Relaxed surfaces of AsMo3Rb8O16 (P-1)

Miller indices refer to the conventional cell with roughly a = 12.8 Å, b = 12.5 Å, c = 7.8 Å, alpha = 90.0°, beta = 115.6°, gamma = 90.0°. A slab's termination, or an adsorbate's site, needn't be the most stable one. Unless it was free, the lattice is the bulk crystal's, which may come from another functional.

A (001) slab with H added as an adsorbate (4 As, 1 H, 12 Mo, 64 O and 32 Rb atoms, net moment 3 μB), relaxed in r2SCAN with the first 36 atoms held:
113
Lattice="12.4871 0 0 -0.0411 12.8107 0 0 0 28.1787" pbc="T T F"
O 6.461 0.029 6.755
O 3.108 3.476 6.831
O 3.293 6.42 6.773
O 0 9.856 6.836
O -0.022 12.809 6.76
O 9.365 3.414 6.942
O 6.354 9.891 6.855
O 9.043 6.268 6.96
Rb 9.481 0.655 7.484
Rb 6.262 7.052 7.473
Rb 3.157 0.695 7.639
Rb 6.427 2.814 7.58
Rb 0.118 7.073 7.563
Rb 3.201 9.244 7.633
Rb 0.095 2.818 7.667
Rb 9.4 9.175 7.712
As 9.477 4.823 7.812
Mo 3.215 4.964 7.775
Mo 0.013 11.359 7.769
Mo 6.344 11.4 7.777
O 10.925 5.04 8.614
O 4.85 11.493 8.737
O 4.695 4.927 8.765
O 1.771 5.109 8.794
O 8.087 5.068 8.81
O 1.493 11.434 8.753
O 7.77 11.441 8.833
O 11.06 11.414 8.806
O 10.871 1.913 9.83
O 4.864 8.359 9.806
O 1.749 2.025 9.95
O 4.556 1.972 9.942
O 7.977 1.986 9.872
O 7.755 8.347 9.872
O 1.534 8.419 9.869
O 11.135 8.358 9.879
Mo 9.444 2.025 10.868
As 3.119 2.193 10.879
Mo 6.289 8.437 10.854
Mo 0.092 8.459 10.896
Rb 0.048 4.19 10.967
Rb 6.302 4.169 11.045
Rb 3.214 10.623 10.963
Rb 3.192 6.382 11.092
Rb 9.475 6.373 11.081
Rb 9.418 10.556 11.051
Rb 0.056 12.793 11.072
Rb 6.343 0.009 11.181
O 3.43 0.754 11.773
O 9.507 3.538 11.783
O 3.203 3.592 11.774
O 6.281 9.949 11.783
O 0.047 9.959 11.842
O 9.414 0.609 11.942
O 0.132 7.024 11.932
O 6.256 7.008 11.901
O 3.279 9.947 13.746
O 0.151 0.53 13.841
O 0.127 3.464 13.756
O 6.609 3.554 13.812
O 3.221 7.013 13.829
O 9.535 6.945 13.88
O 9.302 9.781 13.937
O 6.257 0.673 14.043
Rb 3.052 4.202 14.458
Rb 9.561 4.14 14.577
Rb 6.461 6.38 14.624
Rb 0.163 10.519 14.609
Rb 6.383 10.554 14.566
Rb 0.166 6.328 14.715
Rb 3.301 12.786 14.667
Mo 0.149 2.026 14.794
As 9.621 8.326 14.803
Mo 3.285 8.504 14.782
Rb 9.495 12.703 14.754
Mo 6.435 2.196 14.93
O 10.99 8.469 15.742
O 8.184 8.554 15.744
O 1.615 2.101 15.781
O 11.208 2.087 15.834
O 4.764 8.539 15.757
O 1.868 8.596 15.833
O 7.884 2.141 15.935
O 5.01 2.515 15.96
H 4.787 4.255 16.548
O 4.711 5.218 16.724
O 1.904 5.447 16.921
O 8.062 5.525 16.926
O 11.243 11.85 16.926
O 1.676 11.853 16.884
O 4.968 11.929 16.867
O 10.989 5.327 16.954
O 7.884 11.82 16.969
As 3.295 5.43 17.866
Mo 9.523 5.492 17.943
Mo 0.233 11.9 17.916
Mo 6.391 11.909 17.93
Rb 3.333 1.308 18.038
Rb 0.207 7.609 17.984
Rb 6.33 7.642 18.039
Rb 9.627 1.254 18.086
Rb 9.611 9.778 18.067
Rb 0.326 3.425 18.175
Rb 3.314 9.75 18.176
Rb 6.512 3.392 18.542
O 3.616 6.896 18.585
O 3.394 4.032 18.781
O 0.285 0.584 18.86
O 6.447 0.578 18.9
O 9.619 6.996 18.86
O 0.256 10.437 18.909
O 6.287 10.438 18.903
O 9.393 4.06 18.977

A (001) slab with H added as an adsorbate (4 As, 1 H, 12 Mo, 64 O and 32 Rb atoms, net moment 3 μB), relaxed in r2SCAN with the first 36 atoms held:
113
Lattice="12.4871 0 0 -0.0411 12.8107 0 0 0 28.1787" pbc="T T F"
O 6.461 0.029 6.755
O 3.108 3.476 6.831
O 3.293 6.42 6.773
O 0 9.856 6.836
O -0.022 12.809 6.76
O 9.365 3.414 6.942
O 6.354 9.891 6.855
O 9.043 6.268 6.96
Rb 9.481 0.655 7.484
Rb 6.262 7.052 7.473
Rb 3.157 0.695 7.639
Rb 6.427 2.814 7.58
Rb 0.118 7.073 7.563
Rb 3.201 9.244 7.633
Rb 0.095 2.818 7.667
Rb 9.4 9.175 7.712
As 9.477 4.823 7.812
Mo 3.215 4.964 7.775
Mo 0.013 11.359 7.769
Mo 6.344 11.4 7.777
O 10.925 5.04 8.614
O 4.85 11.493 8.737
O 4.695 4.927 8.765
O 1.771 5.109 8.794
O 8.087 5.068 8.81
O 1.493 11.434 8.753
O 7.77 11.441 8.833
O 11.06 11.414 8.806
O 10.871 1.913 9.83
O 4.864 8.359 9.806
O 1.749 2.025 9.95
O 4.556 1.972 9.942
O 7.977 1.986 9.872
O 7.755 8.347 9.872
O 1.534 8.419 9.869
O 11.135 8.358 9.879
Mo 9.444 2.022 10.867
As 3.117 2.194 10.886
Mo 6.288 8.432 10.856
Mo 0.092 8.461 10.895
Rb 0.055 4.19 10.97
Rb 6.3 4.169 11.034
Rb 3.217 10.621 10.955
Rb 3.187 6.37 11.12
Rb 9.476 6.37 11.079
Rb 9.414 10.553 11.052
Rb 0.052 12.795 11.069
Rb 6.309 12.799 11.128
O 3.448 0.742 11.753
O 9.502 3.533 11.789
O 3.194 3.576 11.804
O 6.277 9.946 11.779
O 0.045 9.962 11.842
O 9.434 0.6 11.931
O 0.136 7.028 11.934
O 6.254 7.009 11.912
O 0.114 3.48 13.744
O 3.253 9.932 13.738
O 0.197 0.547 13.841
O 6.464 3.493 13.765
O 6.45 0.557 13.9
O 9.546 6.936 13.874
O 3.246 7 13.874
O 9.301 9.772 13.941
Rb 6.4 10.53 14.546
Rb 9.557 4.148 14.559
Rb 3.295 4.164 14.609
Rb 0.151 10.521 14.612
Rb 3.281 12.764 14.612
Rb 0.209 6.311 14.702
Rb 6.389 6.336 14.667
Rb 9.486 12.706 14.725
Mo 0.166 2.05 14.785
Mo 6.443 2.071 14.821
As 9.622 8.312 14.802
Mo 3.28 8.508 14.799
O 8.18 8.541 15.739
O 10.987 8.469 15.744
O 1.62 2.148 15.792
O 11.219 2.097 15.821
O 4.986 2.157 15.819
O 1.861 8.588 15.85
O 4.75 8.577 15.785
O 7.875 2.153 15.861
O 4.926 11.875 16.837
O 4.717 5.419 16.936
O 11.015 5.385 16.923
O 8.094 5.601 16.893
O 1.644 11.887 16.872
O 11.211 11.894 16.948
O 1.897 5.409 16.991
O 7.847 11.848 16.97
As 3.323 5.677 17.818
Mo 9.552 5.545 17.914
Mo 6.339 11.93 17.91
Mo 0.212 11.95 17.92
Rb 3.328 1.291 17.957
Rb 9.547 1.283 18.042
Rb 0.194 7.659 17.999
Rb 6.317 7.693 18.023
Rb 9.593 9.811 18.042
Rb 0.208 3.434 18.112
Rb 6.46 3.49 18.133
Rb 3.272 9.827 18.186
O 6.333 0.632 18.828
O 3.346 7.042 18.774
O 0.299 0.639 18.857
O 9.426 4.09 18.914
O 9.66 7.028 18.864
O 0.242 10.496 18.924
O 6.255 10.491 18.932
O 3.356 4.264 19.012
H 3.31 4.665 19.888

A (001) slab with H added as an adsorbate (4 As, 1 H, 12 Mo, 64 O and 32 Rb atoms, net moment 3 μB), relaxed in r2SCAN with the first 36 atoms held:
113
Lattice="12.4871 0 0 -0.0411 12.8107 0 0 0 28.1787" pbc="T T F"
O 6.461 0.029 6.755
O 3.108 3.476 6.831
O 3.293 6.42 6.773
O 0 9.856 6.836
O -0.022 12.809 6.76
O 9.365 3.414 6.942
O 6.354 9.891 6.855
O 9.043 6.268 6.96
Rb 9.481 0.655 7.484
Rb 6.262 7.052 7.473
Rb 3.157 0.695 7.639
Rb 6.427 2.814 7.58
Rb 0.118 7.073 7.563
Rb 3.201 9.244 7.633
Rb 0.095 2.818 7.667
Rb 9.4 9.175 7.712
As 9.477 4.823 7.812
Mo 3.215 4.964 7.775
Mo 0.013 11.359 7.769
Mo 6.344 11.4 7.777
O 10.925 5.04 8.614
O 4.85 11.493 8.737
O 4.695 4.927 8.765
O 1.771 5.109 8.794
O 8.087 5.068 8.81
O 1.493 11.434 8.753
O 7.77 11.441 8.833
O 11.06 11.414 8.806
O 10.871 1.913 9.83
O 4.864 8.359 9.806
O 1.749 2.025 9.95
O 4.556 1.972 9.942
O 7.977 1.986 9.872
O 7.755 8.347 9.872
O 1.534 8.419 9.869
O 11.135 8.358 9.879
Mo 9.444 2.022 10.867
As 3.118 2.194 10.884
Mo 6.288 8.433 10.855
Mo 0.092 8.462 10.895
Rb 0.053 4.189 10.973
Rb 6.302 4.168 11.036
Rb 3.216 10.623 10.959
Rb 9.413 10.556 11.046
Rb 3.186 6.374 11.118
Rb 9.476 6.369 11.075
Rb 0.053 12.798 11.077
Rb 6.307 12.802 11.134
O 3.443 0.744 11.756
O 9.5 3.532 11.789
O 3.193 3.577 11.802
O 6.276 9.947 11.778
O 0.044 9.964 11.84
O 9.433 0.601 11.932
O 0.137 7.03 11.933
O 6.251 7.01 11.911
O 3.239 9.944 13.744
O 0.092 3.501 13.755
O 6.457 3.509 13.776
O 0.209 0.571 13.853
O 6.425 0.575 13.911
O 9.548 6.94 13.863
O 3.241 7.018 13.877
O 9.291 9.776 13.925
Rb 6.38 10.548 14.539
Rb 9.54 4.147 14.565
Rb 3.285 4.182 14.58
Rb 0.136 10.541 14.604
Rb 3.261 12.798 14.639
Rb 0.187 6.312 14.698
Rb 6.361 6.34 14.662
Rb 9.467 12.723 14.735
Mo 0.157 2.072 14.799
Mo 6.424 2.088 14.835
As 9.606 8.317 14.79
Mo 3.263 8.523 14.807
O 8.162 8.54 15.717
O 10.967 8.48 15.738
O 11.206 2.098 15.83
O 1.608 2.19 15.806
O 4.962 2.185 15.826
O 4.725 8.612 15.805
O 7.853 2.155 15.877
O 1.841 8.617 15.855
O 4.907 11.89 16.842
O 8.066 5.555 16.862
O 1.62 11.912 16.883
O 11.187 11.873 16.936
O 10.986 5.368 16.961
O 1.876 5.544 16.969
O 4.7 5.541 16.958
O 7.827 11.829 16.965
As 3.292 5.382 17.838
Mo 9.498 5.523 17.918
Rb 0.107 7.659 17.948
Mo 0.178 11.943 17.92
Mo 6.323 11.919 17.911
Rb 3.312 1.325 18.023
Rb 6.377 7.693 17.971
Rb 9.565 9.815 18.034
Rb 9.528 1.3 18.059
Rb 3.25 9.874 18.13
Rb 0.266 3.446 18.17
Rb 6.366 3.482 18.194
O 6.343 0.607 18.846
O 9.559 7.031 18.839
O 0.223 0.621 18.871
O 3.293 4.069 18.871
O 9.355 4.092 18.943
O 0.23 10.478 18.91
O 6.219 10.466 18.917
O 3.302 6.851 18.953
H 3.282 6.473 19.84

A (001) slab (4 As, 12 Mo, 64 O and 32 Rb atoms, net moment 4 μB), relaxed in r2SCAN with the first 36 atoms held:
112
Lattice="12.4871 0 0 -0.0411 12.8107 0 0 0 28.1787" pbc="T T F"
O 6.461 0.029 6.755
O 3.108 3.476 6.831
O 3.293 6.42 6.773
O 0 9.856 6.836
O -0.022 12.809 6.76
O 9.365 3.414 6.942
O 6.354 9.891 6.855
O 9.043 6.268 6.96
Rb 9.481 0.655 7.484
Rb 6.262 7.052 7.473
Rb 3.157 0.695 7.639
Rb 6.427 2.814 7.58
Rb 0.118 7.073 7.563
Rb 3.201 9.244 7.633
Rb 0.095 2.818 7.667
Rb 9.4 9.175 7.712
As 9.477 4.823 7.812
Mo 3.215 4.964 7.775
Mo 0.013 11.359 7.769
Mo 6.344 11.4 7.777
O 10.925 5.04 8.614
O 4.85 11.493 8.737
O 4.695 4.927 8.765
O 1.771 5.109 8.794
O 8.087 5.068 8.81
O 1.493 11.434 8.753
O 7.77 11.441 8.833
O 11.06 11.414 8.806
O 10.871 1.913 9.83
O 4.864 8.359 9.806
O 1.749 2.025 9.95
O 4.556 1.972 9.942
O 7.977 1.986 9.872
O 7.755 8.347 9.872
O 1.534 8.419 9.869
O 11.135 8.358 9.879
Mo 9.444 2.023 10.867
As 3.117 2.191 10.886
Mo 6.288 8.433 10.855
Mo 0.092 8.461 10.895
Rb 0.054 4.19 10.971
Rb 6.299 4.167 11.035
Rb 3.218 10.62 10.961
Rb 3.186 6.369 11.124
Rb 9.478 6.371 11.078
Rb 9.412 10.555 11.051
Rb 0.05 12.795 11.07
Rb 6.31 12.8 11.133
O 3.445 0.738 11.752
O 9.501 3.532 11.79
O 3.193 3.571 11.808
O 6.276 9.946 11.778
O 0.048 9.961 11.844
O 9.433 0.599 11.928
O 0.134 7.027 11.932
O 6.251 7.009 11.91
O 0.181 0.57 13.839
O 0.099 3.503 13.75
O 6.469 3.521 13.771
O 3.283 9.93 13.753
O 6.44 0.583 13.904
O 3.217 6.996 13.889
O 9.535 6.959 13.875
O 9.274 9.792 13.931
Rb 6.369 10.538 14.549
Rb 3.239 4.16 14.606
Rb 9.531 4.161 14.557
Rb 6.418 6.363 14.648
Rb 0.143 10.546 14.612
Rb 3.266 12.786 14.63
Rb 0.176 6.34 14.709
Rb 9.459 12.721 14.721
Mo 0.138 2.069 14.787
Mo 6.429 2.097 14.827
As 9.606 8.34 14.797
Mo 3.273 8.505 14.813
O 10.973 8.51 15.734
O 8.166 8.554 15.74
O 11.182 2.115 15.812
O 1.581 2.171 15.806
O 4.962 2.186 15.809
O 4.74 8.541 15.808
O 7.853 2.17 15.876
O 1.848 8.613 15.852
O 4.907 11.895 16.844
O 10.949 5.428 16.891
O 4.633 5.466 16.876
O 8.024 5.603 16.914
O 1.619 11.926 16.876
O 7.827 11.851 16.947
O 11.186 11.91 16.926
O 1.796 5.485 17.064
Mo 9.502 5.568 17.907
As 3.241 5.705 17.87
Mo 6.33 11.94 17.904
Mo 0.177 11.982 17.911
Rb 9.518 1.285 18.048
Rb 3.319 1.353 17.97
Rb 0.138 7.709 18.012
Rb 9.565 9.837 18.043
Rb 0.116 3.457 18.119
Rb 6.293 7.714 18.105
Rb 6.46 3.475 18.209
Rb 3.238 9.872 18.198
O 3.677 4.259 18.719
O 3.344 7.112 18.743
O 6.353 0.638 18.826
O 0.233 0.673 18.845
O 9.424 4.11 18.906
O 9.602 7.054 18.854
O 0.209 10.531 18.919
O 6.254 10.5 18.925
